Relaxed point defects in MgGeN2 (Pna21)

Each is one defect in a periodic cell, named by the atoms that it adds and removes. Nearby atoms may have rearranged, and its site needn't be the most stable one. Unless it was free, the lattice is the bulk crystal's, which may come from another functional.

Mg in place of one N atom (Ge16Mg17N31, charge -3), loosely relaxed in r2SCAN+rVV10:
64
Lattice="-5.4864 -6.5969 5.16 5.4864 -6.5969 5.16 -5.4864 6.5969 5.16" pbc="T T T"
N 0.353 -2.466 2.067
Ge -0.468 -0.736 2.522
N -3.079 -2.609 4.506
N -0.462 -0.761 4.46
N 2.141 -5.682 4.643
N -3.312 0.952 4.643
N -0.532 -4.25 4.74
Ge 3.085 -4.103 5.084
Mg -5.059 -2.543 5.113
Mg 0.393 -2.427 5.06
Mg -2.321 -0.807 5.135
Mg -5.153 4.188 5.15
Ge 0.365 -5.815 5.244
Ge -5.098 -5.59 5.168
Ge -2.365 -4.201 5.152
Ge -5.085 0.796 5.17
Ge -2.492 2.556 5.215
N 3.004 -4.042 6.997
N -5.144 0.687 7.043
N -2.904 -7.207 7.137
N 0.211 -5.961 7.098
N -2.397 -4.124 7.074
N 0.553 -2.263 7.12
N -2.603 2.654 7.063
N 3.163 -7.556 7.212
N -4.964 -2.376 7.228
N -7.68 -0.988 7.24
N -2.251 -0.96 7.206
Mg -4.006 -5.607 7.46
Mg -0.34 -3.976 7.52
Ge -0.403 -7.949 7.621
Ge -0.41 -0.723 7.647
Ge -3.334 -8.909 7.705
Mg 2.188 -5.842 7.72
Ge -3.15 -2.522 7.749
Mg -3.222 0.813 7.723
Ge 2.479 -9.158 7.78
Mg -6.071 -4.083 7.819
Ge -5.906 -0.845 7.776
Mg -5.883 2.402 7.824
Mg -1.663 -5.948 8.3
N -0.361 -0.604 9.526
N -8.761 0.988 9.538
N -0.685 -10.746 9.56
N -3.187 -9.153 9.587
N -0.369 -7.34 9.595
N -0.525 -4.283 9.624
N -3.034 -2.591 9.612
N -8.739 -2.531 9.601
N -5.885 -0.735 9.646
Ge -5.108 -5.682 9.932
N -3.03 -5.732 9.916
N -6.232 -4.037 9.884
Mg -4.994 -2.499 10.255
Mg -2.262 -0.784 10.303
Mg -7.916 -0.749 10.303
Mg -2.281 -7.544 10.379
Ge -2.266 -4.124 10.366
N -5.196 -5.838 11.954
N -2.22 -4.066 12.209
N -4.671 -2.651 12.265
Mg -3.258 -5.771 12.646
Mg -6.041 -4.126 12.655
Ge -3.196 -9.064 12.91

Mg in place of one N atom (Ge16Mg17N31, charge +4, atomic moments summing to 0.6 μB), loosely relaxed in r2SCAN+rVV10:
64
Lattice="-5.4864 -6.5969 5.16 5.4864 -6.5969 5.16 -5.4864 6.5969 5.16" pbc="T T T"
N 0.616 -2.412 1.999
N -2.136 -0.808 2.068
Ge -0.281 -0.929 2.508
Mg -1.385 1.065 3.312
N -3.003 -2.507 4.421
N -0.353 -0.586 4.386
N -3.188 1.02 4.506
N -3.25 -5.614 4.616
N -0.539 -4.156 4.575
N 2.217 -5.615 4.704
Ge 0.38 -5.68 5.09
Ge -2.325 -4.074 5.111
Mg 0.467 -2.402 5.11
Ge -5.006 0.907 5.081
Mg -4.985 4.152 5.08
Ge -5.021 -5.747 5.172
Ge 3.164 -4.078 5.2
Mg -2.276 -0.787 5.177
Ge -2.303 2.584 5.218
N 0.122 -5.8 6.927
N -2.513 -3.953 6.996
N -5.056 0.737 6.967
N -5.169 -5.836 7.061
N 3.19 -4.041 7.102
N -2.336 2.589 7.065
N -2.244 -7.525 7.203
Mg -5.663 -3.791 7.182
N 0.586 -2.337 7.2
N -2.147 -0.862 7.226
N 0.561 -8.902 7.302
Mg 2 -5.768 7.435
Ge 2.42 -8.98 7.714
Ge -0.477 -7.36 7.701
Mg -3.199 -5.765 7.725
Mg -0.504 -4.03 7.686
Ge -5.935 -0.664 7.744
Mg -5.919 2.51 7.662
Ge -3.102 -9.07 7.768
Ge -2.976 -2.387 7.812
Ge -0.32 -0.791 7.754
Mg -3.157 0.858 7.765
N -3.059 -9.147 9.633
N -0.324 -7.199 9.561
N -8.532 -2.51 9.629
N -3.061 -2.526 9.637
N -5.792 -0.686 9.572
N -0.306 -0.661 9.612
Mg 0.511 -8.982 9.729
N -5.98 -4.182 9.719
N -3.213 -5.621 9.794
N -0.499 -4.171 9.758
N -0.467 -10.733 9.953
Mg -2.238 -7.377 10.258
Ge -4.971 -5.702 10.349
Ge -2.279 -4.102 10.32
Mg -5.009 -2.449 10.337
Mg -7.755 -0.76 10.296
Mg -2.229 -0.749 10.29
N -5.091 -5.844 12.195
N -2.369 -3.945 12.171
N -2.163 -7.562 12.326
Ge -3.116 -9.08 12.938
Mg -3.156 -5.73 12.855
Mg -5.902 -4.117 12.893

Ge in place of one N atom (Ge17Mg16N31, charge +5), loosely relaxed in r2SCAN+rVV10:
64
Lattice="-5.4864 -6.5969 5.16 5.4864 -6.5969 5.16 -5.4864 6.5969 5.16" pbc="T T T"
N 0.485 -2.337 2.03
Ge -0.463 -0.914 2.67
N -3.159 -2.571 4.483
N -0.347 -0.663 4.494
N 2.16 -5.663 4.577
N -3.336 0.909 4.633
N -0.575 -4.214 4.687
N -3.386 -5.696 4.825
Ge -2.35 -4.083 5.121
Ge 3.082 -4.146 5.11
Mg 0.46 -2.465 5.073
Mg -5.107 -2.429 5.116
Mg -2.332 -0.809 5.12
Mg -5.095 4.078 5.097
Ge 0.394 -5.77 5.152
Ge -5.117 0.835 5.152
Ge -2.407 2.444 5.154
Ge -3.711 -5.914 6.781
N 0.282 -5.851 7.028
N 3.07 -4.043 6.979
N -5.198 0.713 7.001
N -2.491 2.63 7.003
N 0.553 -8.937 7.15
N -2.565 -4.256 7.061
N 0.572 -2.329 7.107
N 3.282 -7.461 7.225
N -2.361 -7.372 7.16
N -4.989 -2.394 7.2
N -2.259 -1.075 7.158
N -7.693 -0.982 7.338
Mg -0.392 -4.007 7.528
Ge -0.361 -7.446 7.646
Ge -3.215 -9.033 7.731
Mg 2.236 -5.751 7.719
Ge -0.496 -0.953 7.684
Mg -3.23 0.782 7.656
Ge 2.329 -9.009 7.787
Mg -6.036 -4.036 7.753
Ge -3.234 -2.544 7.773
Ge -5.883 -0.835 7.76
Mg -5.921 2.465 7.768
Mg -1.916 -5.739 8.617
N -0.523 -7.244 9.518
N -3.115 -9.178 9.57
N -8.657 -2.645 9.592
N -3.116 -2.57 9.625
N -0.413 -0.761 9.564
N -5.825 -0.709 9.615
N -0.601 -10.758 9.713
N -0.664 -4.285 9.657
N -6.06 -4.244 9.823
N -3.255 -5.671 10.145
Mg -7.769 -0.903 10.073
Mg -5.046 -2.475 10.241
Mg -2.336 -0.784 10.29
Ge -5.096 -5.723 10.396
Mg -2.347 -7.566 10.47
Ge -2.36 -4.006 10.466
N -2.369 -3.935 12.305
N -5.232 -5.867 12.39
Mg -3.147 -5.798 12.555
Mg -6.061 -3.982 12.736
Ge -3.172 -9.116 12.905
Ge -5.198 -5.701 14.642

Ge in place of one N atom (Ge17Mg16N31, charge -1), loosely relaxed in r2SCAN+rVV10:
64
Lattice="-5.4864 -6.5969 5.16 5.4864 -6.5969 5.16 -5.4864 6.5969 5.16" pbc="T T T"
N 0.538 -2.367 2.059
Ge -0.405 -0.86 2.587
N -3.001 -2.561 4.364
N -0.34 -0.717 4.457
N 2.192 -5.66 4.622
N -0.513 -4.191 4.615
N -3.287 0.905 4.64
N -3.283 -5.59 4.696
Ge 3.158 -4.138 5.145
Mg -5.005 4.105 5.144
Ge -5.087 -5.716 5.18
Ge 0.407 -5.72 5.166
Ge -2.296 -4.071 5.194
Mg 0.477 -2.47 5.156
Mg -2.288 -0.836 5.187
Ge -5.092 0.813 5.176
Ge -2.388 2.447 5.214
N -5.162 -5.921 7.04
N 0.35 -5.866 7.017
N 2.994 -4.067 7.02
Ge -5.047 -2.571 6.979
N -5.191 0.808 7.038
N -2.222 -4.015 7.052
N -2.49 2.576 7.059
N -2.254 -7.525 7.18
N 3.3 -7.505 7.174
N 0.575 -2.353 7.224
N 0.523 -8.953 7.254
N -2.078 -0.88 7.259
Ge 2.378 -9.049 7.671
Ge -0.462 -7.373 7.675
Mg 2.228 -5.833 7.713
Mg -3.208 -5.711 7.669
Mg -0.355 -4.107 7.739
Mg -3.242 0.78 7.721
Mg -5.952 2.528 7.722
Ge -3.167 -9.049 7.772
Ge -2.985 -2.453 7.792
Ge -0.313 -0.809 7.784
Ge -5.991 -0.724 7.787
Mg -6.164 -4.416 7.93
N -0.392 -7.254 9.528
N -0.616 -10.932 9.595
N -3.068 -9.156 9.636
N -8.549 -2.601 9.613
N -0.25 -0.717 9.645
Mg 0.434 -9.123 9.722
N -2.975 -2.551 9.686
N -5.886 -0.639 9.675
N -3.268 -5.644 9.752
N -0.501 -4.229 9.795
N -6.053 -4.282 9.973
Mg -5.015 -2.467 10.144
Mg -2.266 -7.394 10.335
Ge -2.293 -4.136 10.323
Mg -7.822 -0.792 10.277
Mg -2.217 -0.767 10.261
Ge -5.03 -5.805 10.36
N -5.071 -5.882 12.205
N -2.386 -4.019 12.179
N -2.329 -7.434 12.428
Mg -6.002 -4.159 12.68
Ge -3.123 -9.054 12.903
Mg -3.214 -5.702 12.947

Ge in place of one N atom (Ge17Mg16N31, charge -3), loosely relaxed in r2SCAN+rVV10:
64
Lattice="-5.4864 -6.5969 5.16 5.4864 -6.5969 5.16 -5.4864 6.5969 5.16" pbc="T T T"
Ge -0.538 -1.072 2.626
N -3.107 -2.65 4.489
N -0.465 -0.805 4.539
N 2.246 -5.702 4.625
N -3.282 0.976 4.649
N -0.545 -4.3 4.678
Ge -5.091 -5.743 4.94
Mg -5.077 -2.554 5.079
Mg 0.459 -2.529 5.096
Mg -2.388 -0.837 5.135
Ge -5.087 0.844 5.126
Mg -5.096 4.109 5.125
Ge 0.474 -5.79 5.202
Ge -2.358 -4.208 5.173
Ge 3.196 -4.158 5.184
Ge -2.434 2.55 5.258
N -1.877 -7.367 6.963
N -2.351 -4.019 7.037
N -5.161 0.729 6.988
N 0.566 -5.827 7.062
N 3.04 -3.947 7.066
N -2.584 2.73 7.075
N -5.29 3.98 7.128
N 0.544 -9.002 7.23
Ge -5.239 -5.699 7.161
N -4.966 -2.319 7.157
N 0.473 -2.346 7.154
N -2.32 -0.927 7.194
N 3.131 -7.65 7.257
Mg -0.403 -4.129 7.642
Ge -0.509 -0.835 7.645
Ge -0.259 -7.386 7.696
Mg 2.495 -5.771 7.735
Ge -3.186 -2.502 7.727
Ge -5.882 -0.793 7.705
Mg -3.235 0.898 7.715
Ge 2.284 -9.177 7.78
Ge -3.355 -8.749 7.813
Mg -2.941 -5.894 7.821
Mg -6.073 2.34 7.771
Mg -6.167 -3.728 7.972
N -0.372 -0.749 9.484
N -0.584 -10.81 9.559
N -0.305 -7.323 9.591
N -3.1 -2.598 9.6
N -8.627 -2.529 9.577
N -5.762 -0.717 9.559
N -8.748 0.939 9.574
N -3.09 -9.246 9.719
N -0.578 -4.271 9.697
N -3.268 -5.709 9.888
N -6.078 -4.142 9.976
Ge -5.142 -5.795 10.225
Mg -7.746 -0.763 10.185
Mg -2.279 -7.488 10.256
Ge -2.344 -4.142 10.328
Mg -2.245 -0.833 10.336
Mg -4.999 -2.435 10.364
N -5.258 -5.883 12.113
N -2.473 -4.094 12.179
N -2.201 -7.533 12.351
Mg -3.305 -5.83 12.699
Mg -6.092 -4.06 12.69
Ge -3.244 -9.023 12.862

Ge in place of one N atom (Ge17Mg16N31, charge +2, atomic moments summing to 0.7 μB), loosely relaxed in r2SCAN+rVV10:
64
Lattice="-5.4864 -6.5969 5.16 5.4864 -6.5969 5.16 -5.4864 6.5969 5.16" pbc="T T T"
N 0.461 -2.487 2.038
Ge -0.457 -0.982 2.714
N -3.142 -2.562 4.469
N 2.168 -5.672 4.61
N -0.418 -0.777 4.565
N -3.342 0.927 4.622
N -0.539 -4.218 4.687
Ge -4.993 -5.722 4.946
Ge 3.119 -4.152 5.128
Ge -2.359 -4.132 5.116
Mg 0.47 -2.491 5.121
Mg -5.088 -2.449 5.103
Ge -5.133 0.842 5.13
Ge -2.37 2.452 5.142
Mg -5.091 4.085 5.094
Ge 0.386 -5.776 5.151
Mg -2.349 -0.817 5.177
N 0.249 -5.878 7.035
N -2.399 -4.06 7.017
N 3.045 -4.044 7.003
N -5.189 0.719 6.99
N -2.414 2.609 7.003
N 0.502 -8.97 7.159
N 3.27 -7.506 7.211
N -2.445 -7.407 7.162
Ge -4.264 -6.042 7.163
N -4.947 -2.344 7.179
N 0.588 -2.276 7.158
N -7.672 -0.98 7.236
N -2.235 -0.958 7.229
Mg -0.352 -3.966 7.522
Ge -3.237 -9.092 7.717
Ge -0.419 -7.477 7.663
Mg 2.242 -5.791 7.71
Mg -6.023 -3.974 7.702
Ge -3.165 -2.491 7.74
Ge -5.894 -0.825 7.745
Ge -0.434 -0.809 7.711
Mg -3.23 0.817 7.679
Ge 2.311 -9.029 7.774
Mg -5.989 2.419 7.777
Mg -2.035 -5.636 8.372
N -0.493 -7.265 9.524
N -8.697 0.989 9.534
N -3.103 -9.198 9.57
N -0.665 -4.29 9.626
N -8.614 -2.603 9.611
N -3.124 -2.558 9.608
N -5.847 -0.72 9.611
N -0.338 -0.707 9.576
N -6.061 -4.271 9.727
N -0.57 -10.808 9.761
N -3.261 -5.674 10.008
Mg -5.063 -2.502 10.238
Mg -7.826 -0.782 10.159
Ge -5.119 -5.791 10.319
Mg -2.278 -0.793 10.267
Mg -2.353 -7.513 10.383
Ge -2.384 -4.034 10.409
N -5.212 -5.849 12.178
N -2.398 -3.943 12.233
Mg -3.209 -5.781 12.662
Mg -5.986 -4.107 12.847
Ge -3.154 -9.073 12.914

Ge in place of one N atom (Ge17Mg16N31, charge +4, atomic moments summing to 0.7 μB), loosely relaxed in r2SCAN+rVV10:
64
Lattice="-5.4864 -6.5969 5.16 5.4864 -6.5969 5.16 -5.4864 6.5969 5.16" pbc="T T T"
N 0.478 -2.375 2.008
Ge -0.483 -0.97 2.704
N -3.253 -5.656 4.47
N -3.148 -2.575 4.468
N -0.388 -0.724 4.509
N 2.155 -5.666 4.589
N -3.324 0.915 4.641
N -0.563 -4.194 4.732
Ge -5.068 -5.716 4.892
Ge -2.38 -4.139 5.095
Ge 3.083 -4.145 5.123
Mg 0.472 -2.459 5.117
Mg -5.103 -2.424 5.109
Ge -2.374 2.455 5.144
Mg -5.096 4.086 5.065
Ge 0.384 -5.774 5.152
Mg -2.339 -0.825 5.157
Ge -5.102 0.849 5.154
N 0.241 -5.869 7.041
N -2.614 -4.275 7.047
N 3.01 -4.039 6.989
N -5.184 0.729 7.004
N -2.429 2.625 7.005
N 0.531 -8.989 7.148
Ge -3.844 -5.922 7.139
N 3.271 -7.488 7.208
N -2.398 -7.378 7.164
N -4.981 -2.357 7.185
N 0.569 -2.272 7.155
N -2.232 -1.055 7.201
N -7.691 -0.964 7.256
Mg -0.39 -3.958 7.463
Ge -0.365 -7.497 7.642
Ge -3.218 -9.064 7.717
Mg 2.225 -5.771 7.727
Mg -6.079 -3.979 7.696
Ge -5.905 -0.814 7.748
Ge -0.446 -0.822 7.709
Mg -3.219 0.791 7.661
Ge 2.325 -9.047 7.767
Ge -3.228 -2.527 7.77
Mg -5.955 2.454 7.778
Mg -1.769 -5.714 8.542
N -0.505 -7.244 9.513
N -3.115 -9.186 9.56
N -0.654 -4.28 9.632
N -8.629 -2.615 9.603
N -3.129 -2.566 9.62
N -5.844 -0.712 9.612
N -0.373 -0.703 9.589
N -6.068 -4.26 9.721
N -0.585 -10.793 9.784
N -3.284 -5.661 9.894
Mg -7.801 -0.836 10.137
Mg -5.073 -2.502 10.226
Ge -5.118 -5.751 10.322
Mg -2.317 -0.79 10.265
Mg -2.375 -7.52 10.406
Ge -2.388 -4.039 10.408
N -5.218 -5.852 12.183
N -2.387 -3.972 12.241
Mg -3.223 -5.793 12.718
Mg -5.999 -4.098 12.839
Ge -3.171 -9.075 12.911

Ge in place of one Mg atom (Ge17Mg15N32, charge +1, atomic moments summing to 0.7 μB), loosely relaxed in r2SCAN+rVV10:
64
Lattice="-5.4864 -6.5969 5.16 5.4864 -6.5969 5.16 -5.4864 6.5969 5.16" pbc="T T T"
N 0.552 -2.367 2.037
Ge -0.398 -0.841 2.574
N -3.09 -2.579 4.446
N -0.345 -0.747 4.443
N -3.273 -5.664 4.635
N 2.218 -5.644 4.617
N -0.549 -4.216 4.625
N -3.278 0.944 4.62
Mg -5.027 -2.484 5.12
Mg 0.478 -2.489 5.121
Mg -2.282 -0.813 5.133
Ge -5.08 0.847 5.139
Mg -5.016 4.114 5.12
Ge -5.073 -5.775 5.159
Ge 0.438 -5.706 5.168
Ge -2.342 -4.126 5.168
Ge 3.17 -4.118 5.153
Ge -2.341 2.472 5.161
N -5.148 -5.888 7.023
N 0.349 -5.865 7.026
N -2.421 -4.004 7.044
N 3.087 -4.013 7.019
N -5.146 0.725 7.007
N -2.386 2.585 7.021
N 0.572 -8.942 7.136
N -2.197 -7.531 7.19
N 3.292 -7.537 7.193
N -4.966 -2.357 7.192
N 0.546 -2.362 7.201
N -2.214 -0.946 7.234
Ge -3.142 -9.064 7.734
Ge 2.377 -9.062 7.748
Ge -0.418 -7.396 7.725
Mg -3.209 -5.787 7.693
Mg 2.297 -5.78 7.699
Mg -5.947 -4.123 7.671
Mg -0.467 -4.099 7.696
Ge -3.187 -2.461 7.726
Ge -5.897 -0.819 7.701
Ge -0.407 -0.844 7.747
Mg -3.203 0.824 7.694
Mg -5.942 2.487 7.7
N -3.068 -9.174 9.599
N -0.324 -7.314 9.584
N -8.559 -2.582 9.601
N -5.782 -0.676 9.593
N -0.346 -0.725 9.61
N -3.224 -2.588 9.655
N -0.522 -10.832 9.776
N -3.277 -5.672 9.779
N -6.011 -4.299 9.767
N -0.571 -4.214 9.777
Mg -2.268 -7.417 10.276
Ge -5.057 -5.83 10.33
Ge -2.354 -4.152 10.341
Ge -5.107 -2.473 10.29
Mg -7.761 -0.818 10.274
Mg -2.286 -0.799 10.278
N -5.147 -5.894 12.191
N -2.409 -4.024 12.197
N -2.203 -7.529 12.365
Ge -3.147 -9.068 12.894
Mg -3.207 -5.79 12.877
Mg -5.941 -4.128 12.862

Ge in place of one Mg atom (Ge41Mg39N80, charge +2), relaxed in r2SCAN+rVV10:
160
Lattice="0 13.1939 0 5.4864 6.5969 -10.3199 -10.9729 6.5969 -5.16" pbc="T T T"
N -5.144 13.917 -13.613
N -2.399 15.778 -13.6
N -5.142 20.482 -13.59
N -2.405 22.376 -13.612
N -4.952 17.409 -13.475
N -2.202 12.253 -13.439
N -2.202 18.84 -13.409
N -4.955 24.027 -13.415
Mg -3.198 13.999 -12.959
Mg -5.95 15.678 -12.988
Mg -0.444 15.676 -12.96
Ge -3.171 17.321 -12.955
Ge -5.895 18.923 -12.953
Mg -5.95 22.263 -12.952
Ge -3.153 10.726 -12.901
Ge -5.899 12.375 -12.912
Ge -0.41 12.363 -12.897
Ge -0.389 18.951 -12.904
Mg -3.192 20.607 -12.946
Mg -0.461 22.275 -12.932
N -3.096 10.606 -11.034
N 2.409 10.618 -11.025
N -5.83 12.537 -11.038
N -0.346 12.492 -11.033
N -3.225 17.195 -11.001
N 2.418 17.21 -11.039
N -5.759 18.93 -11.003
N -0.333 19.064 -11.036
N -0.546 8.954 -10.856
N -3.274 14.137 -10.873
N 2.193 14.143 -10.862
N -0.557 15.589 -10.873
N -3.273 20.709 -10.864
N 2.203 20.73 -10.859
N -6.029 22.083 -10.87
N -5.952 15.706 -10.823
Mg -5.046 10.708 -10.382
Mg 0.458 10.713 -10.37
Mg -7.768 12.397 -10.354
Mg -2.282 12.366 -10.362
Mg 3.198 12.392 -10.363
Mg 0.488 17.312 -10.355
Mg -7.802 18.985 -10.366
Mg -2.255 18.991 -10.369
Mg 3.21 18.981 -10.365
Ge -2.336 9.068 -10.323
Ge 3.15 9.066 -10.325
Ge -5.039 14.031 -10.303
Ge 0.401 14.036 -10.327
Ge -2.323 15.63 -10.307
Ge -7.849 15.714 -10.301
Ge 3.156 15.666 -10.322
Ge -5.002 17.311 -10.338
Ge -5.039 20.61 -10.306
Ge 0.411 20.621 -10.325
Ge -7.825 22.25 -10.317
N 0.335 7.316 -8.457
N -7.88 9.178 -8.453
N -2.412 9.176 -8.46
N -5.146 13.929 -8.453
N 0.328 13.918 -8.462
N -2.404 15.765 -8.455
N 3.083 15.779 -8.455
N -5.132 20.494 -8.454
N 3.082 9.187 -8.449
N -7.874 15.795 -8.446
N -4.933 17.438 -8.427
N 3.281 5.669 -8.278
N -4.95 10.837 -8.297
N 0.533 10.84 -8.286
N -7.687 12.267 -8.277
N -2.21 12.257 -8.286
N 3.282 12.264 -8.257
N 0.547 17.427 -8.274
N -2.191 18.847 -8.297
N -7.695 18.857 -8.295
Mg -3.182 7.409 -7.77
Mg 2.279 7.417 -7.79
Mg -5.94 9.087 -7.778
Mg -0.465 9.086 -7.787
Mg -8.686 14.013 -7.768
Mg -3.199 13.995 -7.759
Mg 2.27 14.021 -7.788
Mg -5.952 15.666 -7.752
Mg -0.446 15.68 -7.769
Ge -3.105 17.321 -7.753
Ge -5.925 18.987 -7.751
Mg -8.7 20.616 -7.772
Ge -8.625 10.729 -7.742
Ge -3.154 10.725 -7.748
Ge 2.318 10.727 -7.748
Ge -5.894 12.362 -7.747
Ge -0.417 12.369 -7.747
Ge -8.652 17.331 -7.732
Ge 2.346 17.327 -7.743
Ge -0.388 18.961 -7.74
N 2.436 4.018 -5.872
N -0.312 5.887 -5.874
N -8.551 10.612 -5.871
N -3.077 10.607 -5.883
N 2.391 10.635 -5.877
N -5.816 12.483 -5.881
N -0.345 12.488 -5.881
N -8.567 17.213 -5.871
N -3.106 17.211 -5.902
N -5.805 19.042 -5.901
N -8.759 7.532 -5.687
N -3.268 7.524 -5.702
N 2.244 7.568 -5.702
N -6.017 8.943 -5.699
N -0.532 8.96 -5.706
N -8.76 14.13 -5.681
N -3.281 14.135 -5.694
N 2.2 14.133 -5.705
N -6.017 15.568 -5.695
N -0.538 15.569 -5.695
Mg -10.509 10.703 -5.25
Mg 0.484 4.115 -5.191
Mg -2.265 5.781 -5.198
Ge -10.561 7.427 -5.167
Ge -5.061 7.414 -5.174
Ge 0.425 7.443 -5.163
Ge -7.81 9.063 -5.165
Ge -2.328 9.065 -5.166
Mg -5.016 10.707 -5.208
Mg 0.438 10.72 -5.2
Mg -7.755 12.381 -5.197
Mg -2.285 12.378 -5.198
Ge -10.558 14.02 -5.156
Ge -5.074 14.025 -5.159
Ge 0.401 14.028 -5.161
Ge -7.818 15.669 -5.157
Ge -2.335 15.664 -5.166
Mg -10.512 17.309 -5.188
Mg -5.02 17.301 -5.152
Mg -7.761 18.973 -5.196
N -5.149 7.3 -3.31
N 0.353 7.317 -3.297
N -2.399 9.179 -3.298
N -5.155 13.91 -3.294
N 0.339 13.91 -3.294
N -2.411 15.786 -3.303
N -4.943 4.236 -3.095
N 0.549 4.235 -3.106
N -2.195 5.662 -3.119
N -4.939 10.828 -3.128
N 0.538 10.832 -3.119
N -2.202 12.259 -3.119
Mg -0.467 2.485 -2.627
Ge -3.143 4.135 -2.572
Ge -0.4 5.771 -2.582
Mg -3.203 7.412 -2.627
Mg -0.46 9.079 -2.611
Ge -3.143 10.726 -2.587
Ge -0.41 12.365 -2.58
Mg -3.203 14.011 -2.624
N -0.34 5.886 -0.71
N -0.331 12.478 -0.712
N -0.541 2.357 -0.54
N -0.53 8.955 -0.521

Mg in place of one Ge atom (Ge39Mg41N80, charge -2), relaxed in r2SCAN+rVV10:
160
Lattice="0 13.1939 0 5.4864 6.5969 -10.3199 -10.9729 6.5969 -5.16" pbc="T T T"
N -2.378 15.797 -13.612
N -5.152 20.509 -13.606
N -2.4 22.374 -13.607
N -5.153 13.916 -13.475
N -2.202 12.25 -13.427
N -4.941 17.438 -13.423
N -2.202 18.869 -13.43
N -4.957 24.013 -13.406
Mg -3.229 14.021 -12.978
Mg -5.956 15.66 -12.972
Ge -3.162 10.73 -12.899
Ge -5.88 12.396 -12.871
Ge -0.414 12.361 -12.903
Mg -0.453 15.682 -12.946
Ge -3.143 17.322 -12.904
Ge -5.898 18.958 -12.9
Ge -0.406 18.969 -12.899
Mg -3.209 20.611 -12.94
Mg -5.957 22.278 -12.937
Mg -0.457 22.28 -12.934
N -3.085 10.607 -11.025
N 2.324 10.641 -11.028
N -5.848 12.445 -10.976
N -0.355 12.488 -11.033
N -3.081 17.216 -11.028
N 2.377 17.207 -11.029
N -5.833 19.078 -11.029
N -0.347 19.084 -11.03
N -0.553 8.956 -10.851
N -3.281 14.135 -10.852
N 2.207 14.13 -10.855
N -0.538 15.561 -10.858
N -3.291 20.727 -10.855
N -6.035 22.145 -10.856
N -6.035 15.567 -10.849
N 2.199 20.741 -10.847
Mg -5.032 10.697 -10.353
Mg -7.783 12.371 -10.352
Mg -2.298 12.388 -10.373
Mg 3.204 12.368 -10.364
Mg -5.03 17.305 -10.368
Mg 0.452 17.314 -10.357
Mg -7.778 18.979 -10.354
Mg -2.285 18.982 -10.358
Mg 3.243 18.984 -10.35
Ge -2.343 9.063 -10.316
Ge 3.167 9.109 -10.341
Mg 0.424 10.717 -10.347
Ge -5.09 14.019 -10.348
Ge 0.408 14.028 -10.329
Ge -7.825 15.665 -10.319
Ge -2.337 15.662 -10.329
Ge 3.151 15.672 -10.326
Ge -5.086 20.621 -10.314
Ge 0.418 20.626 -10.318
Ge -7.83 22.255 -10.313
N -7.889 9.179 -8.453
N 3.051 9.192 -8.455
N -5.15 13.914 -8.463
N 0.333 13.912 -8.46
N -2.404 15.784 -8.457
N 3.072 15.775 -8.455
N 0.336 7.313 -8.447
N -2.407 9.176 -8.447
N -7.894 15.772 -8.449
N -5.148 20.508 -8.446
N 3.278 5.652 -8.254
N -4.948 10.828 -8.27
N 0.525 10.839 -8.267
N -7.696 12.261 -8.27
N -2.214 12.262 -8.286
N 3.277 12.262 -8.277
N -4.947 17.43 -8.281
N 0.529 17.426 -8.274
N -7.686 18.845 -8.285
N -2.206 18.859 -8.276
Mg -3.207 7.411 -7.768
Mg 2.297 7.412 -7.791
Mg -5.953 9.081 -7.753
Mg -0.46 9.079 -7.778
Ge -5.896 12.369 -7.75
Mg -8.695 14.009 -7.775
Mg -3.213 14.016 -7.797
Mg 2.276 14.009 -7.783
Mg -5.951 15.678 -7.79
Mg -0.465 15.677 -7.78
Ge -8.635 10.722 -7.728
Ge -3.154 10.728 -7.742
Ge 2.329 10.726 -7.741
Ge -0.42 12.37 -7.744
Ge -8.649 17.323 -7.744
Ge -3.154 17.326 -7.743
Ge 2.332 17.327 -7.741
Ge -5.899 18.96 -7.734
Ge -0.409 18.961 -7.738
Mg -8.698 20.601 -7.727
N 2.392 4.004 -5.873
N -0.339 5.878 -5.869
N -8.539 10.618 -5.866
N -3.062 10.619 -5.877
N 2.4 10.617 -5.872
N -5.816 12.487 -5.877
N -0.34 12.487 -5.883
N -8.56 17.208 -5.873
N -3.076 17.211 -5.876
N -5.789 19.068 -5.871
N -8.613 7.53 -5.718
N -3.265 7.532 -5.688
N 2.2 7.534 -5.698
N -5.952 8.999 -5.675
N -0.538 8.956 -5.701
N -8.765 14.132 -5.691
N -3.28 14.139 -5.714
N 2.198 14.13 -5.705
N -6.022 15.556 -5.701
N -0.541 15.553 -5.704
Mg 0.457 4.104 -5.195
Mg -2.28 5.78 -5.19
Mg -10.553 7.433 -5.167
Ge -5.068 7.437 -5.162
Ge 0.409 7.427 -5.157
Ge -7.786 9.036 -5.177
Ge -2.329 9.069 -5.156
Mg -10.502 10.691 -5.196
Mg -5 10.733 -5.188
Mg 0.458 10.715 -5.214
Mg -7.76 12.38 -5.196
Mg -2.276 12.391 -5.206
Ge -10.564 14.025 -5.157
Ge -5.069 14.03 -5.162
Ge -7.819 15.667 -5.159
Ge -2.332 15.665 -5.159
Mg -10.515 17.324 -5.181
Mg -5.019 17.303 -5.199
Mg -7.762 18.996 -5.2
Ge 0.406 14.023 -5.142
N -5.14 7.308 -3.29
N 0.331 7.313 -3.288
N -2.405 9.185 -3.288
N -5.137 13.917 -3.291
N 0.329 13.897 -3.288
N -2.411 15.781 -3.298
N 0.551 10.816 -3.165
N -2.216 12.255 -3.154
N -4.951 4.238 -3.126
N 0.549 4.239 -3.128
N -2.202 5.658 -3.112
N -4.947 10.842 -3.109
Mg -0.465 2.479 -2.571
Ge -3.16 4.129 -2.568
Ge -0.405 5.756 -2.572
Mg -3.198 7.412 -2.616
Mg -0.456 9.095 -2.612
Ge -3.148 10.742 -2.577
Mg -3.184 14.006 -2.601
Ge -0.417 12.332 -2.544
N -0.332 5.884 -0.707
N -0.388 12.359 -0.746
N -0.6 2.491 -0.562
N -0.538 8.954 -0.531
